Relaxed structures: Y5C

In Y5C, one C atom in 4 was replaced by N or P. All runs used one cell of 24 atoms, in which the atoms and the lattice relaxed.

Y5C (R-3m), relaxed in HSE06:
{"group": "R-3m", "cell": {"a": 3.609, "c": 45.428}, "sites": [["C", "3b", 0, 0, 0.5], ["Y", "3a", 0, 0, 0], ["Y", "6c", 0, 0, 0.1962], ["Y", "6c", 0, 0, 0.3978]]}

N substituting for C in Y5C (R-3m), 1 in 4, relaxed in r2SCAN:
{"group": "R-3m", "cell": {"a": 7.163, "c": 45.296}, "sites": [["C", "9e", 0, 0.5, 0], ["N", "3a", 0, 0, 0], ["Y", "3b", 0, 0, 0.5], ["Y", "6c", 0, 0, 0.102], ["Y", "6c", 0, 0, 0.3031], ["Y", "9d", 0, 0.5, 0.5], ["Y", "18h", 0.0004, 0.5002, 0.1019], ["Y", "18h", 0.0014, 0.5007, 0.6963]]}

N substituting for C in Y5C (R-3m), 1 in 4, relaxed in PBEsol:
{"group": "R-3m", "cell": {"a": 7.025, "c": 44.543}, "sites": [["C", "9e", 0, 0.5, 0], ["N", "3a", 0, 0, 0], ["Y", "3b", 0, 0, 0.5], ["Y", "6c", 0, 0, 0.1028], ["Y", "6c", 0, 0, 0.3027], ["Y", "9d", 0, 0.5, 0.5], ["Y", "18h", 0.0005, 0.5003, 0.1027], ["Y", "18h", 0.0019, 0.5009, 0.6967]]}

N substituting for C in Y5C (R-3m), 1 in 4, relaxed in HSE06:
{"group": "R-3m", "cell": {"a": 7.176, "c": 45.271}, "sites": [["C", "9d", 0, 0.5, 0.5], ["N", "3b", 0, 0, 0.5], ["Y", "3a", 0, 0, 0], ["Y", "6c", 0, 0, 0.1968], ["Y", "6c", 0, 0, 0.3981], ["Y", "9e", 0, 0.5, 0], ["Y", "18h", 0.0004, 0.5002, 0.6018], ["Y", "18h", 0.001, 0.5005, 0.1962]]}

P substituting for C in Y5C (R-3m), 1 in 4, relaxed in r2SCAN:
{"group": "R-3m", "cell": {"a": 7.309, "c": 45.451}, "sites": [["C", "9e", 0, 0.5, 0], ["P", "3a", 0, 0, 0], ["Y", "3b", 0, 0, 0.5], ["Y", "6c", 0, 0, 0.1017], ["Y", "6c", 0, 0, 0.3038], ["Y", "9d", 0, 0.5, 0.5], ["Y", "18h", 0.0005, 0.5003, 0.1029], ["Y", "18h", 0.0218, 0.5109, 0.3019]]}

P substituting for C in Y5C (R-3m), 1 in 4, relaxed in PBEsol:
{"group": "R-3m", "cell": {"a": 7.163, "c": 44.627}, "sites": [["C", "9e", 0, 0.5, 0], ["P", "3a", 0, 0, 0], ["Y", "3b", 0, 0, 0.5], ["Y", "6c", 0, 0, 0.1026], ["Y", "6c", 0, 0, 0.3034], ["Y", "9d", 0, 0.5, 0.5], ["Y", "18h", 0.0008, 0.5004, 0.1036], ["Y", "18h", 0.0219, 0.5109, 0.3014]]}

P substituting for C in Y5C (R-3m), 1 in 4, relaxed in HSE06:
{"group": "R-3m", "cell": {"a": 7.319, "c": 45.464}, "sites": [["C", "9e", 0, 0.5, 0], ["P", "3a", 0, 0, 0], ["Y", "3b", 0, 0, 0.5], ["Y", "6c", 0, 0, 0.1016], ["Y", "6c", 0, 0, 0.3039], ["Y", "9d", 0, 0.5, 0.5], ["Y", "18h", 0.0002, 0.5001, 0.1029], ["Y", "18h", 0.0219, 0.5109, 0.3021]]}
